Relaxed structures from a DFT study of RhI3 (C2/m)

They can include metastable forms and reference structures, such as a clean host or a free molecule. Learned potentials proposed many of the starting structures, and made any amorphous part.

A crystal (RhI3), relaxed in rev-vdW-DF2:
{"group": "C2/m", "cell": {"a": 6.828, "b": 11.826, "c": 6.854, "beta": 107.64}, "sites": [["I", "4i", 0.2179, 0, 0.233], ["I", "8j", 0.246, 0.3237, 0.2306], ["Rh", "4g", 0, 0.1666, 0]]}
